Relaxed structures: NbMo2

In NbMo2, every Nb atom was replaced by Ti or W. Each began in the structure of NbMo2, and the atoms and the lattice relaxed within its symmetry.

NbMo2 (Fmmm), relaxed in r2SCAN (VASP):
{"group": "Fmmm", "cell": {"a": 3.193, "b": 4.55, "c": 13.498}, "sites": [["Mo", "8i", 0, 0, 0.3303], ["Nb", "4a", 0, 0, 0]]}

NbMo2 (Fmmm), relaxed in LDA (Quantum ESPRESSO):
{"group": "Fmmm", "cell": {"a": 3.148, "b": 4.48, "c": 13.326}, "sites": [["Mo", "8i", 0, 0, 0.3304], ["Nb", "4a", 0, 0, 0]]}

NbMo2 (Fmmm), relaxed in vdW-DF2 (VASP):
{"group": "Fmmm", "cell": {"a": 3.267, "b": 4.655, "c": 13.81}, "sites": [["Mo", "8i", 0, 0, 0.3306], ["Nb", "4a", 0, 0, 0]]}

TiMo2 (Fmmm), relaxed in r2SCAN (VASP):
{"group": "Fmmm", "cell": {"a": 3.15, "b": 4.559, "c": 13.221}, "sites": [["Mo", "8i", 0, 0, 0.3314], ["Ti", "4a", 0, 0, 0]]}

TiMo2 (Fmmm), relaxed in vdW-DF2 (VASP):
{"group": "Fmmm", "cell": {"a": 3.219, "b": 4.647, "c": 13.505}, "sites": [["Mo", "8i", 0, 0, 0.3323], ["Ti", "4a", 0, 0, 0]]}

WMo2 (Fmmm), relaxed in r2SCAN (VASP):
{"group": "Fmmm", "cell": {"a": 3.161, "b": 4.475, "c": 13.403}, "sites": [["Mo", "8i", 0, 0, 0.3332], ["W", "4a", 0, 0, 0]]}

WMo2 (Fmmm), relaxed in LDA (Quantum ESPRESSO):
{"group": "Fmmm", "cell": {"a": 3.122, "b": 4.416, "c": 13.232}, "sites": [["Mo", "8i", 0, 0, 0.333], ["W", "4a", 0, 0, 0]]}

WMo2 (Fmmm), relaxed in vdW-DF2 (VASP):
{"group": "Fmmm", "cell": {"a": 3.234, "b": 4.576, "c": 13.71}, "sites": [["Mo", "8i", 0, 0, 0.3332], ["W", "4a", 0, 0, 0]]}

WMo2 (Fmmm), held on the lattice of NbMo2, relaxed in r2SCAN (VASP):
{"group": "Fmmm", "cell": {"a": 3.193, "b": 4.55, "c": 13.499}, "sites": [["Mo", "8i", 0, 0, 0.3333], ["W", "4a", 0, 0, 0]]}

WMo2 (Fmmm), held on the lattice of NbMo2, relaxed in PBEsol (VASP):
{"group": "Fmmm", "cell": {"a": 3.168, "b": 4.511, "c": 13.403}, "sites": [["Mo", "8i", 0, 0, 0.3331], ["W", "4a", 0, 0, 0]]}

WMo2 (Fmmm), held on the lattice of NbMo2, relaxed in vdW-DF2 (VASP):
{"group": "Fmmm", "cell": {"a": 3.267, "b": 4.655, "c": 13.809}, "sites": [["Mo", "8i", 0, 0, 0.3333], ["W", "4a", 0, 0, 0]]}
